Relaxed structures: Sr2Zn5Sn3

In Sr2Zn5Sn3, one Sr atom in 6 (next to 4 Sn and 12 Zn) was replaced by Ca or Ba. All runs used one cell of 30 atoms, in which the atoms and the lattice relaxed.

Sr2Zn5Sn3 (Cmm2), relaxed in r2SCAN:
{"group": "Cmm2", "cell": {"a": 6.326, "b": 6.338, "c": 11.591}, "sites": [["Sn", "2a", 0, 0, 0.6042], ["Sn", "2b", 0, 0.5, 0.124], ["Sn", "2b", 0, 0.5, 0.8739], ["Sr", "2a", 0, 0, 0.9993], ["Sr", "2b", 0, 0.5, 0.4872], ["Zn", "2a", 0, 0, 0.371], ["Zn", "4c", 0.25, 0.25, 0.2618], ["Zn", "4c", 0.25, 0.25, 0.7399]]}

Sr2Zn5Sn3 (Cmm2), relaxed in PBEsol:
{"group": "Cmm2", "cell": {"a": 6.256, "b": 6.268, "c": 11.526}, "sites": [["Sn", "2a", 0, 0, 0.6027], ["Sn", "2b", 0, 0.5, 0.1241], ["Sn", "2b", 0, 0.5, 0.8744], ["Sr", "2a", 0, 0, 0.9993], ["Sr", "2b", 0, 0.5, 0.4873], ["Zn", "2a", 0, 0, 0.3712], ["Zn", "4c", 0.25, 0.25, 0.263], ["Zn", "4c", 0.25, 0.25, 0.7391]]}

Sr2Zn5Sn3 (Cmm2), relaxed in HSE06:
{"group": "Cmm2", "cell": {"a": 6.364, "b": 6.374, "c": 11.701}, "sites": [["Sn", "2a", 0, 0, 0.6046], ["Sn", "2b", 0, 0.5, 0.1215], ["Sn", "2b", 0, 0.5, 0.8755], ["Sr", "2a", 0, 0, 0.9992], ["Sr", "2b", 0, 0.5, 0.4887], ["Zn", "2a", 0, 0, 0.3732], ["Zn", "4c", 0.25, 0.25, 0.2596], ["Zn", "4c", 0.25, 0.25, 0.7407]]}

Sr2Zn5Sn3 (Cmm2), relaxed in HISS:
{"group": "Cmm2", "cell": {"a": 6.341, "b": 6.348, "c": 11.639}, "sites": [["Sn", "2a", 0, 0, 0.6053], ["Sn", "2b", 0, 0.5, 0.1214], ["Sn", "2b", 0, 0.5, 0.8755], ["Sr", "2a", 0, 0, 0.9993], ["Sr", "2b", 0, 0.5, 0.4884], ["Zn", "2a", 0, 0, 0.3737], ["Zn", "4c", 0.25, 0.25, 0.2586], ["Zn", "4c", 0.25, 0.25, 0.7411]]}

Ca substituting for Sr (next to 4 Sn and 12 Zn) in Sr2Zn5Sn3 (Cmm2), 1 in 6, relaxed in r2SCAN:
{"group": "Cmm2", "cell": {"a": 6.298, "b": 18.92, "c": 11.593}, "sites": [["Ca", "2b", 0, 0.5, 0.4817], ["Sn", "2a", 0, 0, 0.6018], ["Sn", "2b", 0, 0.5, 0.1221], ["Sn", "2b", 0, 0.5, 0.8733], ["Sn", "4e", 0, 0.1663, 0.1255], ["Sn", "4e", 0, 0.1671, 0.8746], ["Sn", "4e", 0, 0.3355, 0.6034], ["Sr", "2a", 0, 0, 0.9993], ["Sr", "4e", 0, 0.167, 0.4873], ["Sr", "4e", 0, 0.3332, 0.0003], ["Zn", "2a", 0, 0, 0.3724], ["Zn", "4c", 0.25, 0.25, 0.2632], ["Zn", "4c", 0.25, 0.25, 0.7383], ["Zn", "4e", 0, 0.3345, 0.3718], ["Zn", "8f", 0.2474, 0.0829, 0.7398], ["Zn", "8f", 0.2482, 0.418, 0.2629]]}

Ca substituting for Sr (next to 4 Sn and 12 Zn) in Sr2Zn5Sn3 (Cmm2), 1 in 6, relaxed in PBEsol:
{"group": "Cmm2", "cell": {"a": 6.226, "b": 18.708, "c": 11.545}, "sites": [["Ca", "2b", 0, 0.5, 0.482], ["Sn", "2a", 0, 0, 0.6001], ["Sn", "2b", 0, 0.5, 0.1218], ["Sn", "2b", 0, 0.5, 0.8732], ["Sn", "4e", 0, 0.1661, 0.1257], ["Sn", "4e", 0, 0.1675, 0.8753], ["Sn", "4e", 0, 0.3357, 0.6021], ["Sr", "2a", 0, 0, 0.9987], ["Sr", "4e", 0, 0.167, 0.4874], ["Sr", "4e", 0, 0.3332, 0.0004], ["Zn", "2a", 0, 0, 0.3722], ["Zn", "4c", 0.25, 0.25, 0.2643], ["Zn", "4c", 0.25, 0.25, 0.7369], ["Zn", "4e", 0, 0.3342, 0.3723], ["Zn", "8f", 0.2463, 0.083, 0.739], ["Zn", "8f", 0.2474, 0.418, 0.2641]]}

Ca substituting for Sr (next to 4 Sn and 12 Zn) in Sr2Zn5Sn3 (Cmm2), 1 in 6, relaxed in HSE06:
{"group": "Cmm2", "cell": {"a": 6.336, "b": 19.027, "c": 11.71}, "sites": [["Ca", "2b", 0, 0.5, 0.4833], ["Sn", "2a", 0, 0, 0.6024], ["Sn", "2b", 0, 0.5, 0.1206], ["Sn", "2b", 0, 0.5, 0.8753], ["Sn", "4e", 0, 0.1666, 0.1225], ["Sn", "4e", 0, 0.167, 0.8759], ["Sn", "4e", 0, 0.3353, 0.6039], ["Sr", "2a", 0, 0, 0.9995], ["Sr", "4e", 0, 0.1669, 0.4888], ["Sr", "4e", 0, 0.3332, 0], ["Zn", "2a", 0, 0, 0.3741], ["Zn", "4c", 0.25, 0.25, 0.2609], ["Zn", "4c", 0.25, 0.25, 0.7393], ["Zn", "4e", 0, 0.3344, 0.374], ["Zn", "8f", 0.2483, 0.0828, 0.7405], ["Zn", "8f", 0.2491, 0.4175, 0.2604]]}

Ba substituting for Sr (next to 4 Sn and 12 Zn) in Sr2Zn5Sn3 (Cmm2), 1 in 6, relaxed in r2SCAN:
{"group": "Cmm2", "cell": {"a": 6.365, "b": 19.126, "c": 11.59}, "sites": [["Ba", "2b", 0, 0.5, 0.489], ["Sn", "2a", 0, 0, 0.6072], ["Sn", "2b", 0, 0.5, 0.1273], ["Sn", "2b", 0, 0.5, 0.8753], ["Sn", "4e", 0, 0.1663, 0.8731], ["Sn", "4e", 0, 0.1674, 0.1222], ["Sn", "4e", 0, 0.3315, 0.6053], ["Sr", "2a", 0, 0, 0.0002], ["Sr", "4e", 0, 0.1664, 0.4877], ["Sr", "4e", 0, 0.3336, 0.9983], ["Zn", "2a", 0, 0, 0.3679], ["Zn", "4c", 0.25, 0.25, 0.2605], ["Zn", "4c", 0.25, 0.25, 0.7414], ["Zn", "4e", 0, 0.3318, 0.3704], ["Zn", "8f", 0.2474, 0.4163, 0.7408], ["Zn", "8f", 0.2481, 0.0857, 0.2605]]}

Ba substituting for Sr (next to 4 Sn and 12 Zn) in Sr2Zn5Sn3 (Cmm2), 1 in 6, relaxed in PBEsol:
{"group": "Cmm2", "cell": {"a": 6.295, "b": 18.914, "c": 11.506}, "sites": [["Ba", "2b", 0, 0.5, 0.4893], ["Sn", "2a", 0, 0, 0.6055], ["Sn", "2b", 0, 0.5, 0.1274], ["Sn", "2b", 0, 0.5, 0.8759], ["Sn", "4e", 0, 0.166, 0.8734], ["Sn", "4e", 0, 0.1673, 0.1224], ["Sn", "4e", 0, 0.3315, 0.6036], ["Sr", "2a", 0, 0, 0.0004], ["Sr", "4e", 0, 0.1665, 0.4876], ["Sr", "4e", 0, 0.3335, 0.9982], ["Zn", "2a", 0, 0, 0.3687], ["Zn", "4c", 0.25, 0.25, 0.2615], ["Zn", "4c", 0.25, 0.25, 0.741], ["Zn", "4e", 0, 0.3321, 0.3704], ["Zn", "8f", 0.2469, 0.4164, 0.7398], ["Zn", "8f", 0.248, 0.0854, 0.2618]]}

Ba substituting for Sr (next to 4 Sn and 12 Zn) in Sr2Zn5Sn3 (Cmm2), 1 in 6, relaxed in HSE06:
{"group": "Cmm2", "cell": {"a": 6.398, "b": 19.223, "c": 11.705}, "sites": [["Ba", "2b", 0, 0.5, 0.4911], ["Sn", "2a", 0, 0, 0.6071], ["Sn", "2b", 0, 0.5, 0.1234], ["Sn", "2b", 0, 0.5, 0.876], ["Sn", "4e", 0, 0.1663, 0.8748], ["Sn", "4e", 0, 0.167, 0.1203], ["Sn", "4e", 0, 0.3317, 0.6057], ["Sr", "2a", 0, 0, 0.9991], ["Sr", "4e", 0, 0.1665, 0.4893], ["Sr", "4e", 0, 0.3335, 0.9981], ["Zn", "2a", 0, 0, 0.3709], ["Zn", "4c", 0.25, 0.25, 0.2583], ["Zn", "4c", 0.25, 0.25, 0.742], ["Zn", "4e", 0, 0.332, 0.3729], ["Zn", "8f", 0.2483, 0.4163, 0.7412], ["Zn", "8f", 0.2493, 0.085, 0.2586]]}

Ba substituting for Sr (next to 4 Sn and 12 Zn) in Sr2Zn5Sn3 (Cmm2), 1 in 6, relaxed in HISS:
{"group": "Cmm2", "cell": {"a": 6.375, "b": 19.147, "c": 11.647}, "sites": [["Ba", "2b", 0, 0.5, 0.4908], ["Sn", "2a", 0, 0, 0.6076], ["Sn", "2b", 0, 0.5, 0.1235], ["Sn", "2b", 0, 0.5, 0.8761], ["Sn", "4e", 0, 0.1663, 0.8748], ["Sn", "4e", 0, 0.167, 0.1202], ["Sn", "4e", 0, 0.3317, 0.6064], ["Sr", "2a", 0, 0, 0.9992], ["Sr", "4e", 0, 0.1665, 0.489], ["Sr", "4e", 0, 0.3335, 0.9982], ["Zn", "2a", 0, 0, 0.3712], ["Zn", "4c", 0.25, 0.25, 0.2574], ["Zn", "4c", 0.25, 0.25, 0.7424], ["Zn", "4e", 0, 0.3319, 0.3735], ["Zn", "8f", 0.2484, 0.4163, 0.7416], ["Zn", "8f", 0.2495, 0.0851, 0.2578]]}
